Relaxed surfaces of LaScO3 (Pnma)

Miller indices refer to the conventional cell with roughly a = 5.8 Å, b = 8.1 Å, c = 5.7 Å. A slab's termination, or an adsorbate's site, needn't be the most stable one. Unless it was free, the lattice is the bulk crystal's, which may come from another functional.

A (010) slab with La4O6 beyond the crystal's formula (16 La, 42 O and 12 Sc atoms), relaxed in r2SCAN:
70
Lattice="5.6781 0 0 0 11.5914 0 0 0 30.9899" pbc="T T F"
O 4.057 1.187 8.075
La 5.488 2.334 9.27
La 2.945 11.409 9.338
O 0.463 6.185 9.384
O 2.41 8.89 9.396
O 0.667 0.103 9.524
O 2.125 3.257 9.463
La 2.641 5.46 9.604
La 0.218 8.497 9.626
O 4.499 4.045 10.897
O 4.008 1.159 11.033
O 3.857 6.872 11.107
O 4.622 9.804 11.104
Sc 2.804 2.871 11.38
Sc 5.564 5.755 11.394
Sc 2.906 8.715 11.448
Sc 0.059 11.572 11.473
O 1.07 7.593 11.736
O 1.697 4.707 11.788
O 1.18 1.695 11.93
O 1.703 10.37 11.945
O 3.382 2.765 13.449
O 5.129 5.59 13.447
La 2.79 0.274 13.487
La 0.04 3.136 13.46
La 2.777 6.048 13.469
O 3.394 8.473 13.479
La 0.078 8.959 13.489
O 5.124 11.4 13.491
O 1.148 1.728 15.074
O 1.662 4.611 15.066
O 1.174 7.493 15.067
O 1.694 10.407 15.106
Sc 0 0 15.495
Sc 2.825 2.912 15.484
Sc 0 5.796 15.495
Sc 2.853 8.679 15.506
O 3.985 1.185 15.884
O 4.504 4.098 15.923
O 4.016 6.98 15.924
O 4.53 9.864 15.916
O 0.554 0.192 17.499
La 5.6 2.633 17.501
O 2.284 3.118 17.511
La 2.901 5.543 17.521
O 0.549 6.001 17.543
La 5.638 8.456 17.53
O 2.297 8.826 17.541
La 2.888 11.318 17.503
O 3.975 1.221 19.045
O 4.498 9.896 19.06
O 3.981 6.885 19.202
O 4.608 3.998 19.254
Sc 5.619 0.02 19.517
Sc 2.772 2.877 19.542
Sc 0.114 5.837 19.596
Sc 2.874 8.72 19.61
O 1.056 1.787 19.886
O 1.821 4.719 19.883
O 1.67 10.432 19.957
O 1.179 7.546 20.093
La 5.46 3.094 21.364
La 3.037 6.131 21.386
O 3.553 8.335 21.527
O 5.012 11.488 21.466
O 3.268 2.702 21.594
O 5.215 5.407 21.605
La 2.733 0.182 21.652
La 0.19 9.258 21.72
O 1.621 10.404 22.914

A (010) slab with La2O2 beyond the crystal's formula (8 La, 20 O and 6 Sc atoms, net moment 2 μB), relaxed in r2SCAN:
34
Lattice="5.6781 0 0 0 5.7957 0 0 0 27.7859" pbc="T T F"
La 2.868 0.348 7.832
La 5.649 3.246 7.832
O 3.501 2.586 7.882
O 5.017 5.484 7.882
O 1.127 1.757 9.352
O 1.712 4.655 9.352
Sc 0.005 0.021 9.829
Sc 2.834 2.918 9.829
O 3.977 1.165 10.288
O 4.54 4.063 10.288
O 0.564 0.189 11.859
La 5.608 2.642 11.876
O 2.275 3.087 11.859
La 2.909 5.539 11.876
O 4.007 1.191 13.473
O 4.51 4.089 13.473
Sc 0 0 13.893
Sc 2.839 2.898 13.893
O 1.168 1.706 14.312
O 1.671 4.604 14.312
La 2.769 0.256 15.91
O 3.403 2.709 15.926
La 0.07 3.154 15.91
O 5.115 5.607 15.926
O 1.138 1.733 17.498
O 1.701 4.631 17.498
Sc 2.844 2.877 17.957
Sc 5.673 5.775 17.957
O 3.966 1.141 18.434
O 4.552 4.039 18.434
O 0.662 0.312 19.904
O 2.178 3.209 19.904
La 0.029 2.55 19.954
La 2.81 5.448 19.954

A (010) slab (12 La, 36 O and 12 Sc atoms), relaxed in r2SCAN:
60
Lattice="8.1136 0 0 0.1664 8.1119 0 0 0 28.6305" pbc="T T F"
O 4.001 6.157 7.992
Sc 3.872 0.044 8.324
Sc 4.403 4.231 8.368
O 4.308 2.096 8.466
O 2.081 0.192 8.885
O 6.189 4.348 8.941
La 6.335 2.235 10.218
O 3.532 4.321 10.19
O 4.569 7.748 10.242
O 7.453 0.178 10.308
La 2.243 2.124 10.277
O 0.356 3.349 10.349
La 2.331 6.406 10.318
La 6.405 6.21 10.357
O 0.481 6.055 11.79
O 2.03 0.371 11.895
O 4.523 2.056 11.883
O 6.174 4.46 11.961
Sc 4.079 0.046 12.309
Sc 0.113 4.02 12.258
Sc 4.123 4.049 12.273
Sc 8.235 8.1 12.271
O 3.732 6.11 12.543
O 2.116 3.654 12.716
O 7.77 1.994 12.766
O 6.221 7.7 12.754
O 3.786 0.533 14.315
La 5.966 1.849 14.315
La 1.782 1.861 14.315
O 4.595 3.879 14.315
O 8.012 4.577 14.315
La 2.041 5.835 14.315
La 6.073 5.897 14.315
O 0.672 7.751 14.315
O 7.77 1.994 15.864
O 2.116 3.654 15.915
O 6.221 7.7 15.877
O 3.732 6.11 16.088
Sc 4.079 0.046 16.321
Sc 0.113 4.02 16.372
Sc 4.123 4.049 16.357
Sc 8.235 8.1 16.359
O 2.03 0.371 16.736
O 4.523 2.056 16.748
O 6.174 4.46 16.669
O 0.481 6.055 16.841
O 7.453 0.178 18.323
O 0.356 3.349 18.281
La 6.405 6.21 18.274
La 2.331 6.406 18.313
La 2.243 2.124 18.353
La 6.335 2.235 18.413
O 3.532 4.321 18.441
O 4.569 7.748 18.388
O 2.081 0.192 19.745
O 6.189 4.348 19.689
O 4.308 2.096 20.165
Sc 3.872 0.044 20.306
Sc 4.403 4.231 20.262
O 4.001 6.157 20.639

A (010) slab with Sc4O6 beyond the crystal's formula (12 La, 42 O and 16 Sc atoms), relaxed in r2SCAN:
70
Lattice="5.6781 0 0 0 11.5914 0 0 0 28.6305" pbc="T T F"
O 4.512 4.012 8.075
O 4.045 10.499 8.106
O 4.257 7.267 8.218
Sc 2.93 8.758 8.326
Sc 2.792 3.087 8.384
Sc 5.579 5.778 8.354
Sc 0.067 11.505 8.358
O 1.415 1.502 8.494
O 1.39 7.306 8.724
O 1.342 10.119 8.749
O 1.553 4.487 8.833
La 2.81 0.034 10.192
O 5.208 0.162 10.239
O 3.376 2.571 10.216
La 0.046 8.667 10.168
La 0.053 3.053 10.271
O 5.159 5.663 10.309
La 2.769 6.068 10.26
O 3.325 8.727 10.298
O 1.152 1.737 11.95
O 1.713 4.593 11.878
O 1.199 7.472 11.855
O 1.676 10.419 11.883
Sc 2.843 2.849 12.293
Sc 0.031 5.749 12.313
Sc 2.825 8.711 12.316
Sc 0.018 11.583 12.291
O 4.019 1.185 12.737
O 4.539 4.056 12.674
O 4.032 7.002 12.705
O 4.504 9.904 12.712
O 0.558 0.169 14.315
La 5.638 2.609 14.315
O 2.328 3.083 14.315
La 2.924 5.519 14.315
O 0.581 5.969 14.315
La 5.59 8.452 14.315
O 2.259 8.879 14.315
La 2.91 11.363 14.315
O 4.019 1.185 15.893
O 4.032 7.002 15.926
O 4.504 9.904 15.918
O 4.539 4.056 15.957
Sc 2.843 2.849 16.337
Sc 0.031 5.749 16.317
Sc 2.825 8.711 16.314
Sc 0.018 11.583 16.339
O 1.152 1.737 16.681
O 1.676 10.419 16.747
O 1.713 4.593 16.752
O 1.199 7.472 16.776
O 5.159 5.663 18.322
O 3.325 8.727 18.333
La 2.81 0.034 18.438
O 5.208 0.162 18.391
O 3.376 2.571 18.414
La 0.053 3.053 18.359
La 2.769 6.068 18.37
La 0.046 8.667 18.463
O 1.553 4.487 19.798
O 1.39 7.306 19.906
O 1.342 10.119 19.881
O 1.415 1.502 20.136
Sc 2.792 3.087 20.246
Sc 5.579 5.778 20.277
Sc 2.93 8.758 20.304
Sc 0.067 11.505 20.272
O 4.257 7.267 20.413
O 4.045 10.499 20.524
O 4.512 4.012 20.555

A (010) slab with Sc4O6 beyond the crystal's formula (12 La, 42 O and 16 Sc atoms), relaxed in r2SCAN:
70
Lattice="5.7957 0 0 0 11.3561 0 0 0 28.6305" pbc="T T F"
O 4.458 7.168 7.83
O 1.497 1.392 8.09
Sc 0.055 0.053 8.343
Sc 2.861 2.81 8.313
O 4.384 1.461 8.449
Sc 5.618 5.644 8.353
Sc 3.177 8.578 8.38
O 1.49 4.45 8.544
O 1.506 9.805 8.564
O 4.336 4.259 8.759
O 4.413 9.959 8.88
La 2.853 0.09 10.095
La 0.058 2.798 10.081
O 0.05 6.237 10.229
O 2.721 7.871 10.186
O 0.238 0.4 10.314
O 2.589 2.509 10.301
La 0.235 8.639 10.327
La 2.916 5.499 10.351
O 4.593 3.983 11.789
O 1.759 10.147 11.862
O 4.673 9.593 11.983
O 1.701 4.531 12.07
Sc 2.871 2.824 12.333
Sc 5.733 5.654 12.281
Sc 2.903 8.498 12.285
Sc 0.001 11.319 12.318
O 4.114 1.153 12.639
O 4.025 6.772 12.637
O 1.159 7.353 12.675
O 1.239 1.608 12.8
La 2.664 0.028 14.315
La 5.586 2.785 14.315
O 3.156 3.383 14.315
O 0.084 5.162 14.315
La 2.583 5.731 14.315
La 5.539 8.427 14.315
O 3.059 8.991 14.315
O 0.226 10.748 14.315
O 1.239 1.608 15.831
O 4.114 1.153 15.992
O 4.025 6.772 15.993
O 1.159 7.353 15.956
Sc 2.871 2.824 16.297
Sc 5.733 5.654 16.35
Sc 2.903 8.498 16.346
Sc 0.001 11.319 16.313
O 1.701 4.531 16.56
O 4.673 9.593 16.647
O 4.593 3.983 16.841
O 1.759 10.147 16.768
O 0.238 0.4 18.316
O 2.589 2.509 18.329
La 2.916 5.499 18.279
La 0.235 8.639 18.303
O 0.05 6.237 18.402
O 2.721 7.871 18.445
La 2.853 0.09 18.535
La 0.058 2.798 18.55
O 4.413 9.959 19.75
O 4.336 4.259 19.871
O 1.49 4.45 20.087
O 1.506 9.805 20.066
O 4.384 1.461 20.181
Sc 0.055 0.053 20.287
Sc 2.861 2.81 20.317
Sc 5.618 5.644 20.277
Sc 3.177 8.578 20.25
O 1.497 1.392 20.54
O 4.458 7.168 20.801
